Relaxed point defects in RbAg3Al2 (Cmcm)

Each is one defect in a periodic cell, named by the atoms that it adds and removes. Nearby atoms may have rearranged, and its site needn't be the most stable one. Unless it was free, the lattice is the bulk crystal's, which may come from another functional.

One interstitial P atom (Ag12Al8PRb4), relaxed in r2SCAN with the lattice free:
25
Lattice="0.3454 8.9374 -0.0002 5.7466 -4.2301 5.4961 11.4929 -8.4605 0" pbc="T T T"
Al 2.533 4.674 0.01
Al 3.681 -0.014 0.056
Rb 11.658 -7.15 1.283
Ag 11.661 -3.577 1.346
Ag 9.233 -1.787 1.324
Ag 5.915 0.653 1.345
Ag 8.711 2.635 1.303
Rb 5.911 -2.92 1.409
Ag 3.487 2.444 1.367
Ag 2.965 6.865 1.388
Al 9.428 -4.244 2.635
Al 13.925 -3.931 2.723
Al 8.28 0.444 2.681
Al 3.621 0.033 2.754
Ag 14.736 -10.822 4.094
Ag 9.053 -6.51 4.094
Ag 14.012 -6.347 4.094
Ag 11.642 -4.562 4.094
P 7.605 -3.894 4.094
Ag 8.511 -1.672 4.094
Rb 11.823 -0.913 4.094
Ag 5.959 -0.262 4.094
Rb 5.674 2.992 4.094
Al 15.114 -8.427 5.434
Al 13.925 -3.931 5.464
